Relaxed structures: LaFI2

In LaFI2, every I atom was replaced by Cl or Br. Each began in the structure of LaFI2, and the atoms and the lattice relaxed within its symmetry.

LaFI2 (P63/mmc), relaxed in rev-vdW-DF2 (Quantum ESPRESSO):
{"group": "P6_3/mmc", "cell": {"a": 4.278, "c": 15.656}, "sites": [["F", "2c", "1/3", "2/3", 0.25], ["I", "4f", "1/3", "2/3", 0.6075], ["La", "2b", 0, 0, 0.25]]}

LaFI2 (P63/mmc), relaxed in PBEsol+D3(BJ) (SIESTA):
{"group": "P6_3/mmc", "cell": {"a": 4.192, "c": 14.787}, "sites": [["F", "2c", "1/3", "2/3", 0.25], ["I", "4f", "1/3", "2/3", 0.6004], ["La", "2b", 0, 0, 0.25]]}

LaFCl2 (P63/mmc), relaxed in HSE06+D3 (VASP):
{"group": "P6_3/mmc", "cell": {"a": 4.157, "c": 13.061}, "sites": [["Cl", "4f", "1/3", "2/3", 0.6144], ["F", "2c", "1/3", "2/3", 0.25], ["La", "2b", 0, 0, 0.25]]}

LaFCl2 (P63/mmc), relaxed in rev-vdW-DF2 (Quantum ESPRESSO):
{"group": "P6_3/mmc", "cell": {"a": 4.163, "c": 12.752}, "sites": [["Cl", "4f", "1/3", "2/3", 0.6104], ["F", "2c", "1/3", "2/3", 0.25], ["La", "2b", 0, 0, 0.25]]}

LaFCl2 (P63/mmc), relaxed in r2SCAN+D3(BJ) (VASP):
{"group": "P6_3/mmc", "cell": {"a": 4.158, "c": 12.746}, "sites": [["Cl", "4f", "1/3", "2/3", 0.6107], ["F", "2c", "1/3", "2/3", 0.25], ["La", "2b", 0, 0, 0.25]]}

LaFCl2 (P63/mmc), relaxed in PBEsol+D3(BJ) (SIESTA) (doubtful: it relaxed to a cell whose proportions differ from the given one's by over 8%):
{"group": "P6_3/mmc", "cell": {"a": 4.126, "c": 11.832}, "sites": [["Cl", "4f", "1/3", "2/3", 0.6029], ["F", "2c", "1/3", "2/3", 0.25], ["La", "2b", 0, 0, 0.25]]}

LaFBr2 (P63/mmc), relaxed in HSE06+D3 (VASP):
{"group": "P6_3/mmc", "cell": {"a": 4.207, "c": 14.296}, "sites": [["Br", "4f", "1/3", "2/3", 0.6132], ["F", "2c", "1/3", "2/3", 0.25], ["La", "2b", 0, 0, 0.25]]}

LaFBr2 (P63/mmc), relaxed in rev-vdW-DF2 (Quantum ESPRESSO):
{"group": "P6_3/mmc", "cell": {"a": 4.206, "c": 13.989}, "sites": [["Br", "4f", "1/3", "2/3", 0.6092], ["F", "2c", "1/3", "2/3", 0.25], ["La", "2b", 0, 0, 0.25]]}

LaFBr2 (P63/mmc), relaxed in r2SCAN+D3(BJ) (VASP):
{"group": "P6_3/mmc", "cell": {"a": 4.204, "c": 13.995}, "sites": [["Br", "4f", "1/3", "2/3", 0.6098], ["F", "2c", "1/3", "2/3", 0.25], ["La", "2b", 0, 0, 0.25]]}

LaFBr2 (P63/mmc), relaxed in PBEsol+D3(BJ) (SIESTA) (doubtful: it relaxed to a cell whose proportions differ from the given one's by over 8%):
{"group": "P6_3/mmc", "cell": {"a": 4.153, "c": 13.034}, "sites": [["Br", "4f", "1/3", "2/3", 0.6014], ["F", "2c", "1/3", "2/3", 0.25], ["La", "2b", 0, 0, 0.25]]}

LaFBr2 (P63/mmc), held on the lattice of LaFI2, relaxed in HSE06+D3 (VASP):
{"group": "P6_3/mmc", "cell": {"a": 4.286, "c": 16.071}, "sites": [["Br", "4f", "1/3", "2/3", 0.6295], ["F", "2c", "1/3", "2/3", 0.25], ["La", "2b", 0, 0, 0.25]]}

LaFBr2 (P63/mmc), held on the lattice of LaFI2, relaxed in rev-vdW-DF2 (Quantum ESPRESSO):
{"group": "P6_3/mmc", "cell": {"a": 4.278, "c": 15.654}, "sites": [["Br", "4f", "1/3", "2/3", 0.6252], ["F", "2c", "1/3", "2/3", 0.25], ["La", "2b", 0, 0, 0.25]]}

LaFBr2 (P63/mmc), held on the lattice of LaFI2, relaxed in r2SCAN+D3(BJ) (VASP):
{"group": "P6_3/mmc", "cell": {"a": 4.283, "c": 15.738}, "sites": [["Br", "4f", "1/3", "2/3", 0.6265], ["F", "2c", "1/3", "2/3", 0.25], ["La", "2b", 0, 0, 0.25]]}

LaFBr2 (P63/mmc), held on the lattice of LaFI2, relaxed in PBEsol+D3(BJ) (SIESTA):
{"group": "P6_3/mmc", "cell": {"a": 4.192, "c": 14.786}, "sites": [["Br", "4f", "1/3", "2/3", 0.6177], ["F", "2c", "1/3", "2/3", 0.25], ["La", "2b", 0, 0, 0.25]]}
